Relaxed structures from a DFT study of the reaction SbCl3(g) → SbCl2* + Cl* (dissociative adsorption) at the two atoms of one dimer (bare Si and bare Si) on otherwise Cl-covered Si(001)-2×1

They can include metastable forms and reference structures, such as a clean host or a free molecule. Learned potentials proposed many of the starting structures, and made any amorphous part.

A slab (Cl17H32SbSi112), relaxed in r2SCAN+rVV10 with the first 64 atoms held:
162
Lattice="15.3748 0 0 0 15.3748 0 0 0 27.5" pbc="T T F"
H 1.922 0.789 6
H 5.766 0.789 6
H 9.609 0.789 6
H 13.453 0.789 6
H 1.922 3.055 6
H 5.766 3.055 6
H 9.609 3.055 6
H 13.453 3.055 6
H 1.922 4.633 6
H 5.766 4.633 6
H 9.609 4.633 6
H 13.453 4.633 6
H 1.922 6.899 6
H 5.766 6.899 6
H 9.609 6.899 6
H 13.453 6.899 6
H 1.922 8.476 6
H 5.766 8.476 6
H 9.609 8.476 6
H 13.453 8.476 6
H 1.922 10.742 6
H 5.766 10.742 6
H 9.609 10.742 6
H 13.453 10.742 6
H 1.922 12.32 6
H 5.766 12.32 6
H 9.609 12.32 6
H 13.453 12.32 6
H 1.922 14.586 6
H 5.766 14.586 6
H 9.609 14.586 6
H 13.453 14.586 6
Si 1.922 1.922 6.968
Si 5.766 1.922 6.968
Si 9.609 1.922 6.968
Si 13.453 1.922 6.968
Si 1.922 5.766 6.968
Si 5.766 5.766 6.968
Si 9.609 5.766 6.968
Si 13.453 5.766 6.968
Si 1.922 9.609 6.968
Si 5.766 9.609 6.968
Si 9.609 9.609 6.968
Si 13.453 9.609 6.968
Si 1.922 13.453 6.968
Si 5.766 13.453 6.968
Si 9.609 13.453 6.968
Si 13.453 13.453 6.968
Si 0 1.922 8.327
Si 3.844 1.922 8.327
Si 7.687 1.922 8.327
Si 11.531 1.922 8.327
Si 0 5.766 8.327
Si 3.844 5.766 8.327
Si 7.687 5.766 8.327
Si 11.531 5.766 8.327
Si 0 9.609 8.327
Si 3.844 9.609 8.327
Si 7.687 9.609 8.327
Si 11.531 9.609 8.327
Si 0 13.453 8.327
Si 3.844 13.453 8.327
Si 7.687 13.453 8.327
Si 11.531 13.453 8.327
Si 3.872 0 9.683
Si 7.655 0 9.685
Si 11.558 0 9.686
Si 15.342 0 9.686
Si 3.88 3.846 9.689
Si 7.654 3.842 9.681
Si 11.568 3.841 9.677
Si 15.347 3.844 9.685
Si 3.877 7.687 9.685
Si 7.651 7.688 9.685
Si 11.552 7.687 9.686
Si 15.344 7.688 9.684
Si 3.881 11.529 9.689
Si 7.656 11.532 9.682
Si 11.568 11.534 9.677
Si 15.347 11.531 9.685
Si 9.614 3.829 10.944
Si 9.616 11.544 10.946
Si 1.92 0 10.965
Si 9.606 -0.001 10.97
Si 1.924 3.844 10.965
Si 1.923 7.688 10.963
Si 9.6 7.687 10.971
Si 1.925 11.532 10.964
Si 5.762 0 11.118
Si 13.449 -0.001 11.121
Si 13.453 3.841 11.118
Si 5.772 3.852 11.131
Si 5.763 7.688 11.127
Si 13.447 7.688 11.113
Si 5.773 11.523 11.131
Si 13.453 11.534 11.119
Si 1.92 1.922 12.288
Si 9.602 1.924 12.287
Si 9.575 5.744 12.27
Si 1.925 5.767 12.286
Si 1.925 9.609 12.286
Si 9.578 9.628 12.273
Si 1.92 13.453 12.289
Si 9.604 13.451 12.288
Si 5.762 1.921 12.515
Si 13.45 1.922 12.52
Si 5.785 5.774 12.537
Si 13.455 5.77 12.51
Si 5.785 9.601 12.538
Si 13.453 9.606 12.512
Si 5.761 13.453 12.516
Si 13.449 13.452 12.521
Si 11.431 5.728 13.75
Si 0.091 1.921 13.768
Si 3.748 1.922 13.769
Si 7.772 1.926 13.77
Si 11.432 1.919 13.77
Si 0.093 5.763 13.767
Si 3.754 5.766 13.768
Si 7.802 5.825 13.804
Si 0.093 9.613 13.765
Si 3.754 9.61 13.769
Si 7.803 9.552 13.803
Si 11.432 9.649 13.757
Si 0.09 13.453 13.77
Si 3.748 13.452 13.771
Si 7.772 13.45 13.768
Si 11.432 13.453 13.773
Si 10.466 7.687 14.568
Si 0.71 0 14.984
Si 3.129 0 14.983
Si 8.389 0 14.98
Si 10.808 0 14.984
Si 0.71 3.842 14.981
Si 3.13 3.845 14.983
Si 10.773 3.833 14.973
Si 8.359 3.862 14.978
Si 0.717 7.689 14.97
Si 3.137 7.688 14.98
Si 0.707 11.531 14.985
Si 3.127 11.53 14.985
Si 8.361 11.516 14.976
Si 10.775 11.544 14.984
Si 8.257 7.688 15.214
Cl 0.005 0.001 16.917
Cl 3.83 0.002 16.918
Cl 7.688 0.001 16.915
Cl 11.511 0.004 16.919
Cl 3.823 3.844 16.92
Cl 7.689 3.878 16.925
Cl 11.494 3.895 16.91
Cl 15.365 3.862 16.909
Cl 0.023 7.698 16.924
Cl 3.852 7.688 16.911
Cl 3.821 11.531 16.923
Cl 7.675 11.506 16.918
Cl 11.481 11.469 16.916
Cl 15.361 11.513 16.912
Sb 12.059 7.288 18.033
Cl 9.964 6.947 19.022
Cl 13.259 5.743 19.318
Cl 12.705 9.158 19.287

A slab (Cl17H32SbSi112), relaxed in r2SCAN+rVV10 with the first 64 atoms held:
162
Lattice="15.3748 0 0 0 15.3748 0 0 0 27.5" pbc="T T F"
H 1.922 0.789 6
H 5.766 0.789 6
H 9.609 0.789 6
H 13.453 0.789 6
H 1.922 3.055 6
H 5.766 3.055 6
H 9.609 3.055 6
H 13.453 3.055 6
H 1.922 4.633 6
H 5.766 4.633 6
H 9.609 4.633 6
H 13.453 4.633 6
H 1.922 6.899 6
H 5.766 6.899 6
H 9.609 6.899 6
H 13.453 6.899 6
H 1.922 8.476 6
H 5.766 8.476 6
H 9.609 8.476 6
H 13.453 8.476 6
H 1.922 10.742 6
H 5.766 10.742 6
H 9.609 10.742 6
H 13.453 10.742 6
H 1.922 12.32 6
H 5.766 12.32 6
H 9.609 12.32 6
H 13.453 12.32 6
H 1.922 14.586 6
H 5.766 14.586 6
H 9.609 14.586 6
H 13.453 14.586 6
Si 1.922 1.922 6.968
Si 5.766 1.922 6.968
Si 9.609 1.922 6.968
Si 13.453 1.922 6.968
Si 1.922 5.766 6.968
Si 5.766 5.766 6.968
Si 9.609 5.766 6.968
Si 13.453 5.766 6.968
Si 1.922 9.609 6.968
Si 5.766 9.609 6.968
Si 9.609 9.609 6.968
Si 13.453 9.609 6.968
Si 1.922 13.453 6.968
Si 5.766 13.453 6.968
Si 9.609 13.453 6.968
Si 13.453 13.453 6.968
Si 0 1.922 8.327
Si 3.844 1.922 8.327
Si 7.687 1.922 8.327
Si 11.531 1.922 8.327
Si 0 5.766 8.327
Si 3.844 5.766 8.327
Si 7.687 5.766 8.327
Si 11.531 5.766 8.327
Si 0 9.609 8.327
Si 3.844 9.609 8.327
Si 7.687 9.609 8.327
Si 11.531 9.609 8.327
Si 0 13.453 8.327
Si 3.844 13.453 8.327
Si 7.687 13.453 8.327
Si 11.531 13.453 8.327
Si 3.875 0 9.683
Si 7.656 0 9.682
Si 11.563 0.003 9.679
Si 15.345 0 9.678
Si 3.875 3.844 9.682
Si 7.653 3.844 9.681
Si 11.563 3.841 9.673
Si 15.344 3.842 9.678
Si 3.878 7.69 9.691
Si 7.651 7.691 9.69
Si 11.554 7.691 9.684
Si 15.352 7.689 9.686
Si 3.88 11.528 9.692
Si 7.652 11.528 9.693
Si 11.555 11.531 9.683
Si 15.352 11.528 9.689
Si 9.612 3.843 10.946
Si 9.611 0.007 10.956
Si 1.92 3.839 10.956
Si 1.929 7.693 10.976
Si 9.602 7.708 10.971
Si 1.932 11.518 10.978
Si 9.605 11.532 10.972
Si 1.92 15.37 10.958
Si 13.454 0.003 11.108
Si 5.764 3.849 11.121
Si 13.45 3.834 11.104
Si 5.765 7.705 11.141
Si 13.452 7.684 11.105
Si 5.765 11.512 11.147
Si 13.449 11.535 11.108
Si 5.765 15.369 11.119
Si 1.916 1.917 12.277
Si 9.611 1.93 12.277
Si 1.916 5.756 12.278
Si 9.613 5.765 12.257
Si 1.949 9.604 12.326
Si 9.582 9.622 12.318
Si 1.922 13.451 12.283
Si 9.615 13.466 12.278
Si 5.763 1.921 12.508
Si 13.454 1.92 12.509
Si 5.761 5.775 12.521
Si 13.447 5.754 12.488
Si 13.442 9.608 12.491
Si 5.765 13.448 12.523
Si 13.453 13.461 12.499
Si 5.767 9.604 12.591
Si 0.074 5.745 13.743
Si 7.799 5.782 13.739
Si 11.438 5.755 13.735
Si 0.07 9.614 13.74
Si 0.092 1.919 13.764
Si 3.745 1.912 13.751
Si 7.779 1.926 13.755
Si 11.44 1.915 13.758
Si 3.737 5.758 13.768
Si 11.441 9.601 13.756
Si 3.745 13.447 13.77
Si 0.085 13.458 13.753
Si 7.79 13.462 13.759
Si 11.448 13.46 13.754
Si 3.751 9.59 13.878
Si 7.788 9.617 13.862
Si 8.413 3.858 14.941
Si 0.632 7.682 14.942
Si 8.4 0.014 14.974
Si 0.711 3.84 14.978
Si 3.131 3.827 14.97
Si 10.827 3.841 14.959
Si 3.034 7.632 15.016
Si 8.445 7.661 15.013
Si 10.856 7.666 14.973
Si 0.669 11.53 14.965
Si 10.863 11.531 14.965
Si 3.082 11.553 15.011
Si 8.455 11.584 15.013
Si 0.709 15.371 14.977
Si 3.128 15.373 14.977
Si 10.819 15.373 14.977
Cl 5.912 9.365 16.64
Cl 3.837 0.028 16.909
Cl 11.52 0.002 16.913
Cl 7.683 0.116 16.902
Cl 0.012 3.849 16.915
Cl 3.874 3.775 16.893
Cl 7.726 3.946 16.901
Cl 11.508 3.851 16.903
Cl 11.684 7.617 16.856
Cl 15.265 7.691 16.861
Cl 11.596 11.518 16.887
Cl 15.321 11.528 16.892
Cl 0.004 15.37 16.911
Cl 3.409 7.343 17.028
Cl 3.637 11.708 16.988
Cl 7.956 11.91 16.98
Sb 7.244 7.526 17.355
Cl 8.811 8.778 18.583
